Computed properties of Cs2NaFeH6 (P-3m1)

The starting structure is a guess, made by putting other elements into another crystal's structure, and relaxing or resizing it with learned potentials.

We optimised the atoms and lattice with plane-wave PBEsol in our DFT code, keeping the symmetry. We then ran the hybrid HSE06 (our DFT code) and r2SCAN (GPAW) on the result. For comparison we relaxed it with the machine-learned potential PET-OMat-S.

Computing times, on virtual CPUs of a shared AMD EPYC server
Method | k-points | One run
PBEsol (our DFT code) | 6×6×5 | 36 s on 1 CPU
r2SCAN (GPAW) | 6×6×5 | not given
HSE06 (our DFT code) | 6×6×5 | 56 s on 6 CPUs
HSEsol (our DFT code) | 3×3×3 | 63 s on 1 CPU
PET-OMat-S | n/a | under 1 s on 1 CPU
PBEsol+DMFT (w2dynamics) | 6×6×6 | not given
One run is the wall time to compute the 10-atom cell from scratch, at fixed geometry with those k-points, plus any analysis of its bands, orbitals and charges, which differs between methods. DMFT's k-points and times are for primitive cells, which can have fewer atoms, and one run covers its bands and all the iterations of its loop.

HSE06 tends to make a metal's bands too wide and its moments too large, so a GGA is often nearer to measurement. The density of states is a broadened average over interpolated bands, and can be 20% or more from the value at the Fermi level itself. Bulk Cs2NaFeH6 was computed with parallel spins. At its relaxed geometry under PBEsol, the lower of two antiparallel starts ends within 15 meV per magnetic atom, so the true order is left open. A review of the runs doubts the band gap, density of states and formation energy from HSE06 (our DFT code) and HSEsol (our DFT code), as the run may have ended in a false, metastable or unconverged electronic or spin state. A review of the runs doubts the band gap, as the cell's symmetry or starting geometry may have kept it from a lower structure.

Trigonal, P-3m1 (No. 164), with a = 6.161 Å, c = 5.516 Å
H 6i (0.2481, 0.1240, 0.335)
Na 1a (0, 0, 0)
Fe 1b (0, 0, 1/2)
Cs 2d (1/3, 2/3, 0.306)

At 0 K, PBEsol finds it unstable, with imaginary vibration at the zone centre (down to 1268i cm⁻¹).

Formation energy (eV/atom): PBEsol gives −0.177, PET-OMat-S gives −0.161
Spin moment per atom (μB): PBEsol gives 0.10, HSE06 gives 0.10, r2SCAN gives 0.10
Volume per atom (Å³): PBEsol gives 18.13, PET-OMat-S gives 19.22
Bulk modulus (GPa): PET-OMat-S gives 14
Density of states at E_F (states/eV per atom): PBEsol gives 0.66, HSE06 gives 0.47, r2SCAN gives 0.53
Highest phonon at Γ (cm⁻¹): PBEsol gives 1653, PET-OMat-S gives 1513

It has no band gap in PBEsol, and the states at the Fermi level are mainly Fe d. It has none in HSE06 either. Dynamical mean-field theory (PBEsol+DMFT in w2dynamics; U = 6.6 eV and J = 0.82 eV on Fe d) describes the paramagnet at 600 K. Such results depend on U and J, and a gap is typically 0.6 eV off. The paramagnet is an insulator, whose states are 96% Fe d just below the gap and 94% just above. It has a gap of about 0.9 eV and unscreened d moments of up to 1.1 μB.